Relaxed structures from a DFT study of interstitial La at the Frank partial of interstitial type in Si (Fd-3m)

They can include metastable forms and reference structures, such as a clean host or a free molecule. Learned potentials proposed many of the starting structures, and made any amorphous part.

The defect in the dipole's cell (LaSi624, charge -1), relaxed in r2SCAN:
625
Lattice="20.0514 -20.3168 -0.0005 20.2121 20.3168 -0.0013 0 0 15.3992" pbc="T T T"
Si 25.353 -12.402 0.014
Si 25.373 -10.063 0.046
Si 18.654 -9.759 0.016
Si 14.122 -9.161 0.004
Si 20.905 -9.006 0.032
Si 14.143 -6.77 0.039
Si 23.309 5.948 0.022
Si 18.801 9.019 0.029
Si 21.045 9.782 0.004
Si 14.35 12.375 0.029
Si 16.623 12.949 0
Si 27.657 -9.543 0.087
Si 27.675 -7.168 0.092
Si 20.941 -6.652 0.062
Si 29.975 -6.736 0.079
Si 23.226 -5.961 0.078
Si 16.378 -5.902 0.058
Si 23.277 -3.577 0.112
Si 16.391 -3.523 0.103
Si 25.591 -2.886 0.121
Si 11.805 -2.812 0.113
Si 18.669 -2.74 0.104
Si 18.676 -0.367 0.149
Si 25.429 -0.435 0.069
Si 20.928 0.388 0.118
Si 21.015 2.761 0.079
Si 16.448 3.595 0.115
Si 23.284 3.566 0.05
Si 16.496 5.97 0.082
Si 9.778 6.549 0.12
Si 18.771 6.669 0.056
Si 12.048 7.111 0.105
Si 12.052 9.483 0.09
Si 14.331 10.033 0.054
Si 29.974 -4.406 0.172
Si 14.164 2.878 0.15
Si 9.754 4.155 0.167
Si 14.174 0.461 0.261
Si 11.913 -0.3 0.417
Si 8.299 -1.333 1.478
La 28.45 -0.675 1.467
Si 6.013 -1.131 1.607
Si 5.948 1.129 1.664
Si 33.543 1.1 1.744
Si 31.212 1.253 1.718
Si 22.087 18.359 1.748
Si 19.733 -19.146 1.782
Si 6.389 -4.753 1.844
Si 8.508 -3.627 1.84
Si 35.835 -1.955 1.805
Si 33.709 -1.157 1.778
Si 3.839 1.959 1.757
Si 37.795 1.974 1.781
Si 22.13 16.02 1.843
Si 19.94 19.162 1.778
Si 24.111 -16.059 1.877
Si 17.549 -15.999 1.86
Si 19.744 -15.203 1.87
Si 26.44 -13.257 1.939
Si 13.06 -13.221 1.879
Si 19.751 -12.871 1.904
Si 15.25 -12.24 1.898
Si 21.986 -12.142 1.919
Si 15.274 -9.879 1.927
Si 10.812 -9.558 1.89
Si 17.506 -9.02 1.944
Si 10.861 -7.183 1.885
Si 33.343 -4.769 1.932
Si 35.629 -4.262 1.896
Si 31.127 3.613 1.858
Si 26.664 3.777 1.914
Si 6.356 4.737 1.898
Si 33.267 4.758 1.859
Si 26.667 6.171 1.89
Si 28.829 7.253 1.876
Si 22.192 9.05 1.93
Si 28.885 9.624 1.881
Si 24.413 9.928 1.91
Si 17.713 12.148 1.924
Si 24.427 12.278 1.884
Si 19.942 12.89 1.898
Si 26.616 13.241 1.864
Si 19.939 15.22 1.867
Si 28.747 -10.458 2.017
Si 22.019 -9.806 1.954
Si 24.296 -9.18 1.972
Si 31.028 -7.576 2.04
Si 24.34 -6.813 1.998
Si 17.533 -6.657 1.978
Si 26.624 -6.194 2.016
Si 12.986 -6.028 1.966
Si 19.798 -5.877 1.991
Si 12.974 -3.594 2.028
Si 19.837 -3.513 2.023
Si 22.129 -2.769 2.033
Si 15.237 -2.741 2.036
Si 22.094 -0.389 2.017
Si 24.342 0.402 2.018
Si 17.592 2.794 2.041
Si 24.447 2.803 1.97
Si 19.876 3.535 2.011
Si 19.912 5.898 1.981
Si 13.113 6.182 2.033
Si 22.169 6.689 1.956
Si 15.39 6.812 2.006
Si 8.694 7.483 2.03
Si 15.417 9.174 1.98
Si 17.688 9.814 1.952
Si 10.975 10.383 2.026
Si 13.268 13.222 1.957
Si 26.748 -3.788 2.053
Si 29.125 -3.41 2.125
Si 17.563 0.418 2.095
Si 10.788 3.149 2.126
Si 13.07 3.781 2.066
Si 15.302 -0.348 2.16
Si 10.873 0.714 2.419
Si 8.823 -0.063 3.34
Si 5.031 -1.917 3.553
Si 7.147 1.597 3.583
Si 34.615 1.921 3.639
Si 20.747 -18.341 3.708
Si 32.55 -1.636 3.719
Si 2.876 -1.15 3.664
Si 36.854 -1.151 3.714
Si 30.86 0.018 3.722
Si 27.464 0.878 3.707
Si 2.835 1.161 3.68
Si 36.781 1.163 3.69
Si 18.938 18.355 3.709
Si 20.822 -15.999 3.79
Si 23.039 -15.261 3.804
Si 16.449 -15.234 3.786
Si 16.425 -12.909 3.818
Si 23.075 -12.949 3.841
Si 18.641 -12.096 3.831
Si 11.96 -10.215 3.819
Si 9.713 -6.53 3.802
Si 5.183 -4.204 3.759
Si 9.732 -4.143 3.787
Si 7.439 3.881 3.819
Si 29.963 4.24 3.801
Si 34.489 4.219 3.773
Si 29.983 6.613 3.803
Si 32.122 7.742 3.806
Si 25.571 9.225 3.837
Si 27.741 10.272 3.812
Si 21.052 12.123 3.825
Si 27.787 12.633 3.794
Si 16.624 12.947 3.849
Si 23.259 12.945 3.805
Si 16.652 15.262 3.82
Si 23.224 15.262 3.772
Si 18.863 16.012 3.791
Si 25.355 -12.396 3.864
Si 25.379 -10.054 3.895
Si 18.66 -9.753 3.865
Si 27.664 -9.53 3.935
Si 14.123 -9.158 3.854
Si 20.912 -8.997 3.88
Si 27.68 -7.148 3.947
Si 14.145 -6.768 3.887
Si 20.956 -6.64 3.91
Si 16.382 -5.898 3.906
Si 23.242 -5.937 3.921
Si 32.275 -3.933 3.876
Si 23.326 -3.546 3.945
Si 21.035 2.759 3.934
Si 27.783 3.181 3.886
Si 23.307 3.558 3.912
Si 23.321 5.938 3.881
Si 16.495 5.971 3.932
Si 18.771 6.67 3.905
Si 25.544 6.842 3.859
Si 18.8 9.02 3.878
Si 12.054 9.478 3.948
Si 21.044 9.783 3.854
Si 14.332 10.033 3.906
Si 14.351 12.374 3.882
Si 29.97 -6.669 4.006
Si 16.399 -3.519 3.95
Si 11.804 -2.813 3.963
Si 25.642 -2.797 3.95
Si 18.679 -2.736 3.951
Si 18.721 -0.364 4.002
Si 25.472 -0.337 3.953
Si 20.997 0.386 3.975
Si 14.164 2.88 3.999
Si 16.448 3.596 3.965
Si 9.753 4.156 4.017
Si 9.778 6.549 3.971
Si 12.049 7.107 3.958
Si 29.987 -4.318 4.091
Si 14.17 0.462 4.111
Si 11.91 -0.299 4.268
Si 28.797 -0.844 4.379
Si 8.295 -1.332 5.326
Si 6.008 -1.13 5.455
Si 5.944 1.13 5.512
Si 31.476 1.382 5.537
Si 19.729 -19.143 5.629
Si 35.889 -1.967 5.649
Si 33.79 -1.138 5.609
Si 33.742 1.13 5.596
Si 3.834 1.96 5.604
Si 37.79 1.976 5.627
Si 22.084 18.363 5.601
Si 19.936 19.164 5.633
Si 24.111 -16.059 5.725
Si 17.547 -15.997 5.708
Si 19.744 -15.203 5.718
Si 13.081 -13.2 5.729
Si 15.265 -12.227 5.747
Si 10.813 -9.561 5.744
Si 10.862 -7.185 5.737
Si 6.387 -4.752 5.693
Si 8.507 -3.626 5.689
Si 31.18 3.68 5.71
Si 6.355 4.738 5.747
Si 33.302 4.791 5.709
Si 28.831 7.247 5.744
Si 28.887 9.62 5.741
Si 24.427 12.278 5.731
Si 19.942 12.89 5.748
Si 26.615 13.242 5.714
Si 19.94 15.221 5.717
Si 22.129 16.024 5.692
Si 26.44 -13.255 5.788
Si 19.751 -12.871 5.752
Si 21.987 -12.141 5.767
Si 15.281 -9.869 5.776
Si 22.019 -9.805 5.802
Si 24.295 -9.177 5.82
Si 17.511 -9.014 5.792
Si 24.331 -6.811 5.846
Si 17.537 -6.652 5.826
Si 12.986 -6.029 5.816
Si 19.802 -5.873 5.837
Si 33.358 -4.768 5.796
Si 35.645 -4.266 5.753
Si 24.459 2.793 5.85
Si 19.913 5.897 5.829
Si 26.68 6.146 5.816
Si 22.17 6.688 5.806
Si 22.192 9.049 5.779
Si 15.417 9.173 5.831
Si 17.688 9.814 5.802
Si 24.412 9.927 5.759
Si 17.713 12.149 5.775
Si 13.275 13.224 5.815
Si 28.748 -10.453 5.866
Si 31.037 -7.58 5.911
Si 26.613 -6.191 5.867
Si 26.661 -3.775 5.902
Si 12.975 -3.595 5.876
Si 19.845 -3.509 5.867
Si 22.14 -2.77 5.87
Si 15.238 -2.742 5.882
Si 22.14 -0.39 5.912
Si 17.57 0.417 5.934
Si 24.405 0.393 5.927
Si 17.595 2.793 5.888
Si 19.88 3.534 5.858
Si 26.682 3.739 5.875
Si 13.069 3.78 5.916
Si 13.113 6.18 5.885
Si 15.389 6.812 5.856
Si 8.693 7.486 5.88
Si 10.979 10.379 5.884
Si 15.306 -0.349 6.001
Si 10.787 3.148 5.975
Si 28.968 -3.319 6.09
Si 10.868 0.714 6.268
Si 29.054 -0.986 6.661
Si 8.818 -0.062 7.189
Si 5.031 -1.916 7.403
Si 30.999 0.052 7.393
Si 7.14 1.598 7.433
Si 32.638 -1.621 7.549
Si 2.877 -1.148 7.515
Si 2.831 1.162 7.53
Si 34.688 1.935 7.53
Si 20.742 -18.34 7.559
Si 20.822 -15.998 7.639
Si 16.458 -15.227 7.639
Si 5.183 -4.203 7.609
Si 9.731 -4.142 7.636
Si 36.856 -1.15 7.581
Si 36.834 1.165 7.57
Si 29.959 4.184 7.65
Si 34.503 4.229 7.631
Si 27.786 12.638 7.644
Si 23.224 15.264 7.62
Si 18.871 16.012 7.644
Si 18.94 18.355 7.571
Si 23.039 -15.261 7.653
Si 16.431 -12.905 7.669
Si 23.076 -12.948 7.69
Si 25.356 -12.394 7.713
Si 18.643 -12.097 7.681
Si 11.959 -10.227 7.67
Si 25.379 -10.051 7.744
Si 18.657 -9.756 7.715
Si 14.122 -9.163 7.704
Si 20.906 -9.005 7.729
Si 14.144 -6.771 7.737
Si 9.713 -6.529 7.652
Si 32.266 -3.906 7.716
Si 27.888 2.856 7.747
Si 7.437 3.88 7.669
Si 23.314 5.942 7.736
Si 29.981 6.574 7.657
Si 25.527 6.87 7.724
Si 32.121 7.725 7.656
Si 18.8 9.019 7.726
Si 25.561 9.245 7.695
Si 21.043 9.783 7.702
Si 27.738 10.279 7.664
Si 21.053 12.123 7.674
Si 14.355 12.373 7.736
Si 16.628 12.946 7.702
Si 23.259 12.947 7.652
Si 16.662 15.259 7.676
Si 27.665 -9.527 7.785
Si 27.678 -7.144 7.796
Si 20.94 -6.653 7.76
Si 23.221 -5.963 7.773
Si 16.381 -5.9 7.754
Si 23.267 -3.583 7.802
Si 16.396 -3.521 7.798
Si 25.555 -2.876 7.824
Si 11.805 -2.813 7.811
Si 18.676 -2.738 7.796
Si 18.704 -0.366 7.848
Si 20.972 0.385 7.822
Si 21.027 2.76 7.786
Si 14.164 2.874 7.845
Si 16.447 3.594 7.811
Si 23.299 3.559 7.768
Si 16.496 5.968 7.78
Si 9.777 6.549 7.819
Si 18.77 6.669 7.752
Si 12.048 7.104 7.81
Si 12.055 9.474 7.802
Si 14.333 10.032 7.758
Si 29.968 -6.66 7.861
Si 25.541 -0.447 7.87
Si 9.751 4.155 7.866
Si 29.973 -4.293 7.961
Si 14.17 0.458 7.953
Si 11.909 -0.301 8.113
Si 27.792 0.326 8.134
Si 8.293 -1.332 9.176
Si 6.007 -1.13 9.306
Si 5.937 1.13 9.364
Si 33.702 1.132 9.429
Si 31.42 1.325 9.35
Si 19.75 -19.143 9.495
Si 6.387 -4.749 9.543
Si 8.507 -3.625 9.539
Si 35.879 -1.963 9.517
Si 33.777 -1.131 9.49
Si 3.825 1.959 9.459
Si 37.819 1.98 9.503
Si 22.133 16.025 9.543
Si 22.09 18.363 9.454
Si 19.944 19.164 9.49
Si 24.108 -16.06 9.576
Si 17.555 -15.994 9.561
Si 19.749 -15.201 9.57
Si 26.438 -13.256 9.637
Si 13.078 -13.21 9.579
Si 19.753 -12.87 9.603
Si 15.262 -12.233 9.597
Si 21.988 -12.142 9.618
Si 15.277 -9.874 9.626
Si 10.812 -9.565 9.592
Si 17.507 -9.019 9.642
Si 10.862 -7.188 9.585
Si 33.351 -4.758 9.632
Si 35.642 -4.264 9.6
Si 31.18 3.642 9.552
Si 6.353 4.738 9.597
Si 33.298 4.778 9.563
Si 26.695 6.099 9.623
Si 28.832 7.237 9.584
Si 22.188 9.053 9.63
Si 28.886 9.613 9.585
Si 24.403 9.945 9.609
Si 17.718 12.146 9.625
Si 24.422 12.291 9.583
Si 19.944 12.89 9.598
Si 26.614 13.246 9.564
Si 19.946 15.22 9.569
Si 28.747 -10.457 9.715
Si 22.018 -9.806 9.652
Si 24.294 -9.18 9.671
Si 24.325 -6.815 9.697
Si 17.529 -6.657 9.676
Si 26.61 -6.201 9.72
Si 12.986 -6.031 9.665
Si 19.793 -5.882 9.688
Si 26.647 -3.787 9.747
Si 12.974 -3.597 9.725
Si 19.824 -3.518 9.72
Si 22.111 -2.783 9.727
Si 15.237 -2.744 9.731
Si 22.106 -0.403 9.745
Si 24.364 0.363 9.75
Si 17.587 2.793 9.736
Si 24.458 2.77 9.688
Si 19.87 3.536 9.706
Si 26.71 3.666 9.652
Si 19.906 5.899 9.679
Si 13.115 6.169 9.73
Si 22.162 6.692 9.656
Si 15.39 6.808 9.704
Si 8.693 7.483 9.729
Si 15.42 9.169 9.679
Si 17.69 9.812 9.652
Si 10.976 10.379 9.734
Si 13.271 13.231 9.662
Si 31.033 -7.576 9.758
Si 15.295 -0.35 9.85
Si 17.553 0.417 9.778
Si 10.787 3.146 9.824
Si 13.07 3.772 9.762
Si 28.923 -3.143 9.863
Si 10.871 0.712 10.115
Si 28.746 -0.666 10.232
Si 8.82 -0.062 11.037
Si 30.808 0.049 11.2
Si 5.032 -1.914 11.256
Si 7.143 1.597 11.28
Si 20.743 -18.34 11.429
Si 32.516 -1.6 11.374
Si 2.878 -1.149 11.371
Si 36.861 -1.149 11.435
Si 2.832 1.161 11.392
Si 36.806 1.165 11.417
Si 34.651 1.927 11.369
Si 18.944 18.354 11.425
Si 20.821 -15.998 11.493
Si 23.039 -15.262 11.505
Si 16.458 -15.23 11.49
Si 16.428 -12.908 11.519
Si 23.075 -12.949 11.541
Si 18.641 -12.1 11.532
Si 11.959 -10.225 11.519
Si 9.713 -6.53 11.5
Si 5.183 -4.201 11.46
Si 9.732 -4.142 11.485
Si 7.437 3.879 11.517
Si 29.955 4.191 11.485
Si 34.504 4.225 11.482
Si 29.986 6.579 11.501
Si 25.533 6.853 11.533
Si 32.122 7.729 11.503
Si 25.564 9.234 11.522
Si 27.739 10.275 11.508
Si 21.051 12.126 11.525
Si 27.787 12.635 11.491
Si 16.63 12.944 11.55
Si 23.255 12.955 11.503
Si 16.661 15.258 11.522
Si 23.223 15.269 11.474
Si 18.87 16.011 11.493
Si 25.355 -12.396 11.563
Si 25.377 -10.054 11.595
Si 18.653 -9.76 11.565
Si 27.665 -9.536 11.635
Si 14.121 -9.163 11.553
Si 20.902 -9.011 11.579
Si 27.669 -7.155 11.641
Si 14.142 -6.772 11.587
Si 20.932 -6.66 11.61
Si 23.212 -5.973 11.625
Si 16.378 -5.903 11.606
Si 32.262 -3.9 11.553
Si 21.018 2.757 11.628
Si 27.85 2.931 11.6
Si 23.292 3.553 11.603
Si 23.314 5.937 11.576
Si 16.493 5.969 11.631
Si 18.766 6.671 11.603
Si 18.798 9.021 11.578
Si 12.061 9.454 11.637
Si 21.04 9.787 11.552
Si 14.334 10.029 11.603
Si 14.358 12.371 11.578
Si 29.943 -6.613 11.667
Si 29.953 -4.218 11.729
Si 23.252 -3.596 11.654
Si 16.391 -3.524 11.651
Si 25.534 -2.884 11.666
Si 11.805 -2.814 11.661
Si 18.668 -2.742 11.651
Si 25.425 -0.462 11.707
Si 18.684 -0.369 11.69
Si 20.943 0.384 11.653
Si 14.161 2.876 11.697
Si 16.444 3.594 11.662
Si 9.752 4.152 11.716
Si 9.777 6.545 11.669
Si 12.052 7.09 11.652
Si 14.167 0.459 11.805
Si 11.908 -0.301 11.964
Si 27.609 0.44 12.048
Si 8.3 -1.331 13.025
Si 6.014 -1.13 13.156
Si 5.95 1.13 13.215
Si 31.352 1.334 13.157
Si 35.834 -1.959 13.343
Si 33.718 -1.138 13.304
Si 33.643 1.129 13.265
Si 3.841 1.959 13.309
Si 22.087 18.363 13.309
Si 19.939 19.164 13.345
Si 19.718 -19.143 13.352
Si 24.111 -16.059 13.426
Si 17.546 -15.999 13.414
Si 19.743 -15.205 13.422
Si 13.076 -13.208 13.427
Si 15.26 -12.233 13.447
Si 10.813 -9.561 13.44
Si 10.862 -7.185 13.435
Si 6.389 -4.75 13.392
Si 35.636 -4.265 13.44
Si 8.509 -3.625 13.388
Si 37.774 1.974 13.363
Si 31.176 3.655 13.395
Si 6.355 4.736 13.447
Si 33.297 4.78 13.409
Si 28.834 7.246 13.428
Si 28.887 9.619 13.433
Si 24.406 9.939 13.444
Si 24.424 12.286 13.424
Si 26.615 13.245 13.411
Si 19.941 15.22 13.421
Si 22.13 16.024 13.397
Si 26.439 -13.258 13.487
Si 19.748 -12.874 13.455
Si 21.983 -12.146 13.469
Si 15.276 -9.875 13.476
Si 22.014 -9.811 13.502
Si 24.29 -9.188 13.522
Si 17.506 -9.021 13.493
Si 31.037 -7.599 13.546
Si 24.321 -6.824 13.548
Si 17.527 -6.66 13.528
Si 12.986 -6.03 13.516
Si 19.79 -5.886 13.54
Si 33.349 -4.768 13.471
Si 24.437 2.778 13.531
Si 26.665 3.749 13.485
Si 19.907 5.899 13.526
Si 26.678 6.156 13.461
Si 22.162 6.693 13.498
Si 22.188 9.054 13.475
Si 15.418 9.172 13.53
Si 17.689 9.813 13.504
Si 10.978 10.365 13.548
Si 17.715 12.148 13.477
Si 19.943 12.89 13.451
Si 13.271 13.222 13.498
Si 28.747 -10.461 13.565
Si 26.605 -6.219 13.568
Si 26.647 -3.811 13.583
Si 12.973 -3.595 13.576
Si 19.822 -3.523 13.575
Si 22.109 -2.788 13.582
Si 15.235 -2.743 13.584
Si 22.032 -0.411 13.588
Si 17.552 0.418 13.63
Si 24.256 0.367 13.573
Si 17.586 2.794 13.586
Si 19.869 3.536 13.554
Si 13.07 3.777 13.617
Si 13.114 6.176 13.585
Si 15.389 6.81 13.556
Si 8.693 7.481 13.579
Si 28.951 -3.295 13.725
Si 15.294 -0.35 13.701
Si 10.787 3.147 13.675
Si 29.008 -0.863 13.823
Si 10.874 0.712 13.968
Si 27.312 0.731 14.482
Si 8.825 -0.065 14.89
Si 30.879 0.009 15.021
Si 5.038 -1.918 15.104
Si 7.151 1.597 15.133
Si 32.547 -1.654 15.237
Si 2.886 -1.149 15.218
Si 2.839 1.161 15.233
Si 34.561 1.911 15.238
Si 20.752 -18.341 15.264
Si 20.822 -16 15.341
Si 16.445 -15.238 15.342
Si 7.575 -7.677 15.341
Si 9.713 -6.527 15.349
Si 5.185 -4.206 15.31
Si 9.732 -4.14 15.336
Si 36.821 -1.152 15.272
Si 36.74 1.162 15.277
Si 29.964 4.206 15.326
Si 34.484 4.215 15.335
Si 29.988 6.592 15.35
Si 23.227 15.259 15.323
Si 18.86 16.014 15.341
Si 18.915 18.357 15.267
Si 23.039 -15.264 15.355
Si 23.073 -12.952 15.391
Si 16.421 -12.913 15.371
Si 18.636 -12.101 15.383
Si 11.96 -10.22 15.368
Si 32.253 -3.951 15.394
Si 27.842 2.994 15.392
Si 7.44 3.881 15.369
Si 25.518 6.888 15.378
Si 32.123 7.734 15.351
Si 25.557 9.257 15.37
Si 27.738 10.281 15.355
Si 21.054 12.122 15.375
Si 23.262 12.941 15.354
Si 16.65 15.264 15.371
